Relaxed structures: Rb2NaIrBr6

Films of Rb2NaIrBr6 with (10-10) faces were cut to different thicknesses. Each has the bulk's composition, and bare surfaces. Indices refer to the conventional cell of the ordered crystal (P-3m1). The in-plane lattice was held at the bulk's, and all atoms relaxed.

Rb2NaIrBr6 (P-3m1), relaxed in PBEsol:
{"group": "P-3m1", "cell": {"a": 7.334, "c": 7.05}, "sites": [["Br", "6i", 0.1596, 0.3193, 0.7052], ["Ir", "1b", 0, 0, 0.5], ["Na", "1a", 0, 0, 0], ["Rb", "2d", "1/3", "2/3", 0.3256]]}

Rb2NaIrBr6 (P-3m1), relaxed in r2SCAN:
{"group": "P-3m1", "cell": {"a": 7.443, "c": 6.979}, "sites": [["Br", "6i", 0.1594, 0.3188, 0.7082], ["Ir", "1b", 0, 0, 0.5], ["Na", "1a", 0, 0, 0], ["Rb", "2d", "1/3", "2/3", 0.3167]]}

Rb2NaIrBr6 (P-3m1), relaxed in r2SCAN+SOC:
{"group": "P-3m1", "cell": {"a": 7.447, "c": 6.978}, "sites": [["Br", "6i", 0.1596, 0.3193, 0.7087], ["Ir", "1b", 0, 0, 0.5], ["Na", "1a", 0, 0, 0], ["Rb", "2d", "1/3", "2/3", 0.3164]]}

The (10-10) surface of Rb2NaIrBr6 (P-3m1), 6.4 Å film, relaxed in HSE06:
10
Lattice="7.5258 0 0 0 7.1258 0 0 0 17.2344" pbc="T T F"
Br 3.763 5.029 6.581
Rb 0 4.854 6.824
Br 1.997 2.117 7.578
Br 5.529 2.117 7.578
Na 3.763 0 8.617
Ir 3.763 3.563 8.617
Br 1.997 5.009 9.656
Br 5.529 5.009 9.656
Rb 0 2.271 10.41
Br 3.763 2.097 10.654

The (10-10) surface of Rb2NaIrBr6 (P-3m1), 6.4 Å film, relaxed in PBEsol:
10
Lattice="7.334 0 0 0 7.0498 0 0 0 17.2344" pbc="T T F"
Br 3.667 4.981 6.589
Rb 0 4.817 6.854
Br 1.913 2.091 7.572
Br 5.421 2.091 7.572
Na 3.667 0 8.617
Ir 3.667 3.525 8.617
Br 1.913 4.959 9.662
Br 5.421 4.959 9.662
Rb 0 2.233 10.381
Br 3.667 2.069 10.645

The (10-10) surface of Rb2NaIrBr6 (P-3m1), 6.4 Å film, relaxed in r2SCAN:
10
Lattice="7.4408 0 0 0 6.9781 0 0 0 17.2344" pbc="T T F"
Br 3.72 4.953 6.563
Rb 0 4.838 6.825
Br 1.942 2.047 7.559
Br 5.499 2.047 7.559
Na 3.72 0 8.617
Ir 3.72 3.489 8.617
Br 1.942 4.931 9.675
Br 5.499 4.931 9.675
Rb 0 2.14 10.41
Br 3.72 2.025 10.671

The (10-10) surface of Rb2NaIrBr6 (P-3m1), 6.4 Å film, relaxed in r2SCAN+SOC:
10
Lattice="7.4449 0 0 0 6.9792 0 0 0 17.2344" pbc="T T F"
Br 3.722 4.956 6.56
Rb 0 4.84 6.824
Br 1.94 2.044 7.558
Br 5.505 2.044 7.558
Na 3.722 0 8.617
Ir 3.722 3.49 8.617
Br 1.94 4.935 9.677
Br 5.505 4.935 9.677
Rb 0 2.139 10.41
Br 3.722 2.023 10.675

The (10-10) surface of Rb2NaIrBr6 (P-3m1), 12.7 Å film, relaxed in HSE06:
20
Lattice="7.5258 0 0 0 7.1258 0 0 0 23.5859" pbc="T T F"
Br 3.763 5.053 6.47
Rb 0 4.864 6.757
Br 1.98 2.161 7.519
Br 5.545 2.161 7.519
Na 3.763 0.056 8.443
Ir 3.763 3.608 8.517
Br 2.016 5.071 9.567
Br 5.509 5.071 9.567
Br 3.763 2.139 10.548
Rb 0 2.347 10.697
Rb 3.763 4.779 12.889
Br 0 4.987 13.038
Br 1.747 2.055 14.019
Br 5.779 2.055 14.019
Ir 0 3.518 15.069
Na 0 7.07 15.143
Br 1.782 4.965 16.067
Br 5.743 4.965 16.067
Rb 3.763 2.262 16.829
Br 0 2.073 17.116

The (10-10) surface of Rb2NaIrBr6 (P-3m1), 12.7 Å film, relaxed in PBEsol:
20
Lattice="7.334 0 0 0 7.0498 0 0 0 23.5859" pbc="T T F"
Br 3.667 4.992 6.559
Rb 0 4.82 6.862
Br 1.891 2.123 7.604
Br 5.442 2.123 7.604
Na 3.667 0.044 8.532
Ir 3.667 3.559 8.6
Br 1.931 5.01 9.652
Br 5.403 5.01 9.652
Br 3.667 2.101 10.623
Rb 0 2.299 10.719
Rb 3.667 4.75 12.867
Br 0 4.949 12.963
Br 1.736 2.04 13.934
Br 5.598 2.04 13.934
Ir 0 3.491 14.986
Na 0 7.006 15.054
Br 1.775 4.927 15.982
Br 5.558 4.927 15.982
Rb 3.667 2.23 16.724
Br 0 2.058 17.027

The (10-10) surface of Rb2NaIrBr6 (P-3m1), 12.7 Å film, relaxed in r2SCAN:
20
Lattice="7.4408 0 0 0 6.9781 0 0 0 23.5859" pbc="T T F"
Br 3.72 4.957 6.488
Rb 0 4.839 6.79
Br 1.92 2.074 7.542
Br 5.521 2.074 7.542
Na 3.72 0.038 8.491
Ir 3.72 3.514 8.552
Br 1.961 4.974 9.619
Br 5.48 4.974 9.619
Br 3.72 2.049 10.603
Rb 0 2.215 10.714
Rb 3.72 4.763 12.872
Br 0 4.929 12.983
Br 1.759 2.005 13.967
Br 5.682 2.005 13.967
Ir 0 3.464 15.034
Na 0 6.94 15.095
Br 1.801 4.904 16.044
Br 5.64 4.904 16.044
Rb 3.72 2.14 16.796
Br 0 2.022 17.098

The (10-10) surface of Rb2NaIrBr6 (P-3m1), 12.7 Å film, relaxed in r2SCAN+SOC:
20
Lattice="7.4449 0 0 0 6.9792 0 0 0 23.5859" pbc="T T F"
Br 3.722 4.964 6.483
Rb 0 4.846 6.788
Br 1.918 2.075 7.54
Br 5.527 2.075 7.54
Na 3.722 0.042 8.489
Ir 3.722 3.518 8.551
Br 1.96 4.981 9.62
Br 5.485 4.981 9.62
Br 3.722 2.051 10.605
Rb 0 2.212 10.71
Rb 3.722 4.767 12.876
Br 0 4.929 12.981
Br 1.762 1.998 13.966
Br 5.683 1.998 13.966
Ir 0 3.461 15.035
Na 0 6.937 15.097
Br 1.804 4.904 16.046
Br 5.64 4.904 16.046
Rb 3.722 2.133 16.798
Br 0 2.015 17.103

The (10-10) surface of Rb2NaIrBr6 (P-3m1), 19.1 Å film, relaxed in HSE06:
30
Lattice="7.5258 0 0 0 7.1258 0 0 0 29.9374" pbc="T T F"
Br 3.763 5.046 6.388
Rb 0 4.856 6.674
Br 1.98 2.155 7.439
Br 5.546 2.155 7.439
Na 3.763 0.05 8.36
Ir 3.763 3.602 8.435
Br 2.016 5.066 9.484
Br 5.509 5.066 9.484
Br 3.763 2.135 10.467
Rb 0 2.349 10.624
Rb 3.763 4.783 12.805
Br 0 5.02 12.934
Br 1.762 2.105 13.951
Br 5.764 2.105 13.951
Na 0 0 14.969
Ir 0 3.563 14.969
Br 1.762 5.021 15.986
Br 5.764 5.021 15.986
Br 0 2.106 17.004
Rb 3.763 2.343 17.132
Rb 0 4.777 19.314
Br 3.763 4.991 19.47
Br 2.016 2.06 20.454
Br 5.509 2.06 20.454
Ir 3.763 3.524 21.502
Na 3.763 7.076 21.577
Br 1.98 4.971 22.499
Br 5.546 4.971 22.499
Rb 0 2.27 23.263
Br 3.763 2.08 23.55

The (10-10) surface of Rb2NaIrBr6 (P-3m1), 19.1 Å film, relaxed in PBEsol:
30
Lattice="7.334 0 0 0 7.0498 0 0 0 29.9374" pbc="T T F"
Br 3.667 4.987 6.556
Rb 0 4.817 6.859
Br 1.891 2.118 7.602
Br 5.443 2.118 7.602
Na 3.667 0.04 8.528
Ir 3.667 3.554 8.597
Br 1.931 5.006 9.649
Br 5.403 5.006 9.649
Br 3.667 2.095 10.62
Rb 0 2.298 10.73
Rb 3.667 4.748 12.857
Br 0 4.973 12.942
Br 1.755 2.078 13.954
Br 5.579 2.078 13.954
Na 0 0 14.969
Ir 0 3.525 14.969
Br 1.755 4.972 15.984
Br 5.579 4.972 15.984
Br 0 2.077 16.996
Rb 3.667 2.301 17.08
Rb 0 4.752 19.207
Br 3.667 4.955 19.318
Br 1.931 2.044 20.288
Br 5.403 2.044 20.288
Ir 3.667 3.496 21.34
Na 3.667 7.01 21.409
Br 1.891 4.931 22.335
Br 5.443 4.931 22.335
Rb 0 2.233 23.078
Br 3.667 2.062 23.381

The (10-10) surface of Rb2NaIrBr6 (P-3m1), 19.1 Å film, relaxed in r2SCAN:
30
Lattice="7.4408 0 0 0 6.9781 0 0 0 29.9374" pbc="T T F"
Br 3.72 4.94 6.443
Rb 0 4.821 6.745
Br 1.919 2.057 7.5
Br 5.521 2.057 7.5
Na 3.72 0.022 8.447
Ir 3.72 3.497 8.508
Br 1.961 4.958 9.574
Br 5.48 4.958 9.574
Br 3.72 2.035 10.561
Rb 0 2.2 10.678
Rb 3.72 4.764 12.827
Br 0 4.942 12.914
Br 1.779 2.035 13.941
Br 5.662 2.035 13.941
Na 0 0 14.969
Ir 0 3.489 14.969
Br 1.779 4.943 15.996
Br 5.662 4.943 15.996
Br 0 2.036 17.023
Rb 3.72 2.214 17.111
Rb 0 4.778 19.259
Br 3.72 4.944 19.377
Br 1.961 2.02 20.363
Br 5.48 2.02 20.363
Ir 3.72 3.481 21.429
Na 3.72 6.956 21.49
Br 1.919 4.921 22.437
Br 5.521 4.921 22.437
Rb 0 2.157 23.193
Br 3.72 2.039 23.494

The (10-10) surface of Rb2NaIrBr6 (P-3m1), 19.1 Å film, relaxed in r2SCAN+SOC:
30
Lattice="7.4449 0 0 0 6.9792 0 0 0 29.9374" pbc="T T F"
Br 3.722 4.949 6.427
Rb 0 4.831 6.732
Br 1.918 2.061 7.487
Br 5.527 2.061 7.487
Na 3.722 0.029 8.434
Ir 3.722 3.504 8.497
Br 1.96 4.967 9.565
Br 5.485 4.967 9.565
Br 3.722 2.038 10.552
Rb 0 2.2 10.668
Rb 3.722 4.767 12.824
Br 0 4.945 12.91
Br 1.782 2.033 13.938
Br 5.663 2.033 13.938
Na 0 0 14.969
Ir 0 3.49 14.969
Br 1.782 4.946 15.999
Br 5.663 4.946 15.999
Br 0 2.034 17.028
Rb 3.722 2.212 17.113
Rb 0 4.779 19.269
Br 3.722 4.941 19.385
Br 1.96 2.012 20.372
Br 5.485 2.012 20.372
Ir 3.722 3.475 21.441
Na 3.722 6.951 21.503
Br 1.918 4.918 22.45
Br 5.527 4.918 22.45
Rb 0 2.148 23.205
Br 3.722 2.03 23.51
